Relaxed structures from a DFT study of Ag on Pt's site at the coherent twin boundary on (111) in Pt (Fm-3m)

They can include metastable forms and reference structures, such as a clean host or a free molecule. Learned potentials proposed many of the starting structures, and made any amorphous part.

A guest at one site (AgPt191), relaxed in r2SCAN:
192
Lattice="8.3613 -4.8274 0 0 9.6548 0 0 0 36.4897" pbc="T T T"
Pt 5.577 -3.22 2.234
Pt 1.399 -0.807 2.249
Pt 4.178 -0.803 2.239
Pt 6.968 -0.808 2.239
Pt 0 1.615 2.249
Pt 2.784 1.608 2.234
Pt 5.577 1.611 2.239
Pt 1.394 4.02 2.239
Pt 4.183 4.024 2.239
Pt 6.963 4.02 2.249
Pt 0 6.44 2.234
Pt 2.784 6.438 2.239
Pt 6.969 -4.023 4.511
Pt 2.801 -1.617 4.528
Pt 5.58 -1.61 4.513
Pt 1.392 0.804 4.511
Pt 4.177 0.8 4.513
Pt 6.966 0.81 4.513
Pt 0 3.234 4.528
Pt 2.781 3.217 4.513
Pt 5.561 3.21 4.528
Pt 1.395 5.638 4.513
Pt 4.185 5.627 4.513
Pt 0 8.047 4.511
Pt 4.186 -2.417 6.789
Pt 6.97 -2.414 6.787
Pt 0 0 6.784
Pt 2.786 -0.001 6.787
Pt 5.574 0 6.785
Pt 1.392 2.413 6.787
Pt 4.176 2.411 6.789
Pt 6.967 2.416 6.787
Pt 0 4.833 6.789
Pt 2.787 4.827 6.785
Pt 5.576 4.826 6.787
Pt 1.394 7.243 6.787
Pt 5.571 -3.217 9.086
Pt 1.393 -0.804 9.087
Pt 4.18 -0.803 9.088
Pt 6.967 -0.806 9.088
Pt 0 1.609 9.087
Pt 2.79 1.611 9.086
Pt 5.575 1.609 9.088
Pt 1.394 4.022 9.088
Pt 4.181 4.024 9.088
Pt 6.968 4.023 9.087
Pt 0 6.433 9.086
Pt 2.786 6.436 9.088
Pt 4.18 -2.413 11.389
Pt 6.967 -2.414 11.387
Pt 0 0 11.388
Pt 2.787 0.001 11.387
Pt 5.574 0 11.389
Pt 1.394 2.413 11.387
Pt 4.181 2.414 11.389
Pt 6.968 2.414 11.387
Pt 0 4.827 11.389
Pt 2.787 4.827 11.389
Pt 5.575 4.828 11.387
Pt 1.393 7.241 11.387
Pt 6.968 -4.023 13.658
Pt 2.787 -1.609 13.658
Pt 5.575 -1.609 13.659
Pt 1.393 0.804 13.658
Pt 4.18 0.804 13.659
Pt 6.968 0.805 13.659
Pt 0 3.218 13.658
Pt 2.787 3.218 13.659
Pt 5.574 3.218 13.658
Pt 1.394 5.632 13.659
Pt 4.181 5.632 13.659
Pt 0 8.046 13.658
Pt 5.574 -3.218 15.932
Pt 1.394 -0.805 15.932
Pt 4.181 -0.805 15.932
Pt 6.968 -0.805 15.932
Pt 0 1.609 15.932
Pt 2.787 1.609 15.932
Pt 5.574 1.609 15.932
Pt 1.394 4.023 15.932
Pt 4.181 4.023 15.932
Pt 6.968 4.023 15.932
Pt 0 6.436 15.932
Pt 2.787 6.437 15.932
Pt 4.181 -2.414 18.208
Pt 6.968 -2.414 18.208
Pt 0 0 18.208
Pt 2.787 0 18.208
Pt 5.574 0 18.208
Pt 1.393 2.414 18.208
Pt 4.181 2.414 18.208
Pt 6.968 2.414 18.208
Pt 0 4.827 18.208
Pt 2.787 4.827 18.208
Pt 5.574 4.827 18.208
Pt 1.393 7.241 18.208
Pt 6.968 -4.023 20.484
Pt 2.787 -1.609 20.483
Pt 5.574 -1.609 20.483
Pt 1.394 0.805 20.484
Pt 4.181 0.805 20.483
Pt 6.968 0.805 20.483
Pt 0 3.218 20.483
Pt 2.787 3.218 20.483
Pt 5.574 3.218 20.483
Pt 1.394 5.632 20.483
Pt 4.181 5.632 20.483
Pt 0 8.046 20.484
Pt 5.574 -3.218 22.757
Pt 1.393 -0.804 22.758
Pt 4.18 -0.804 22.757
Pt 6.968 -0.805 22.757
Pt 0 1.609 22.758
Pt 2.787 1.609 22.757
Pt 5.575 1.609 22.757
Pt 1.394 4.022 22.757
Pt 4.181 4.023 22.757
Pt 6.968 4.023 22.758
Pt 0 6.436 22.757
Pt 2.787 6.437 22.757
Pt 4.181 -2.414 25.027
Pt 6.968 -2.414 25.028
Pt 0 0 25.028
Pt 2.787 -0.001 25.028
Pt 5.574 0 25.027
Pt 1.393 2.414 25.028
Pt 4.18 2.413 25.027
Pt 6.967 2.414 25.028
Pt 0 4.828 25.027
Pt 2.787 4.827 25.027
Pt 5.575 4.827 25.028
Pt 1.394 7.242 25.028
Pt 6.968 -4.023 27.328
Pt 2.79 -1.611 27.329
Pt 5.575 -1.609 27.327
Pt 1.393 0.804 27.328
Pt 4.18 0.803 27.327
Pt 6.967 0.806 27.327
Pt 0 3.222 27.329
Pt 2.786 3.218 27.327
Pt 5.571 3.217 27.329
Pt 1.394 5.633 27.327
Pt 4.181 5.631 27.327
Pt 0 8.046 27.328
Pt 4.176 -2.411 29.626
Pt 6.967 -2.416 29.628
Pt 0 0 29.632
Pt 2.786 0.001 29.628
Pt 5.574 0 29.63
Pt 1.394 2.412 29.628
Pt 4.186 2.417 29.626
Pt 6.97 2.414 29.628
Pt 0 4.822 29.626
Pt 2.787 4.827 29.63
Pt 5.576 4.829 29.628
Pt 1.392 7.242 29.628
Pt 5.561 -3.21 31.887
Pt 1.392 -0.804 31.904
Pt 4.177 -0.8 31.902
Pt 6.966 -0.81 31.902
Pt 0 1.608 31.904
Pt 2.801 1.617 31.887
Pt 5.58 1.61 31.902
Pt 1.395 4.017 31.902
Pt 4.185 4.027 31.902
Pt 6.969 4.023 31.904
Pt 0 6.421 31.887
Pt 2.781 6.438 31.902
Pt 6.963 -4.02 34.167
Pt 2.784 -1.608 34.182
Pt 5.577 -1.611 34.176
Pt 1.399 0.807 34.167
Pt 4.178 0.803 34.176
Pt 6.968 0.808 34.176
Pt 0 3.215 34.182
Pt 2.784 3.217 34.176
Pt 5.577 3.22 34.182
Pt 1.394 5.635 34.176
Pt 4.183 5.63 34.176
Pt 0 8.04 34.167
Pt 4.181 -2.414 36.453
Pt 6.965 -2.408 36.453
Ag 0 0 36.453
Pt 2.793 0 36.453
Pt 5.574 0 36.453
Pt 1.397 2.419 36.453
Pt 4.181 2.414 36.453
Pt 6.965 2.408 36.453
Pt 0 4.827 36.453
Pt 2.787 4.827 36.453
Pt 5.568 4.827 36.453
Pt 1.397 7.236 36.453
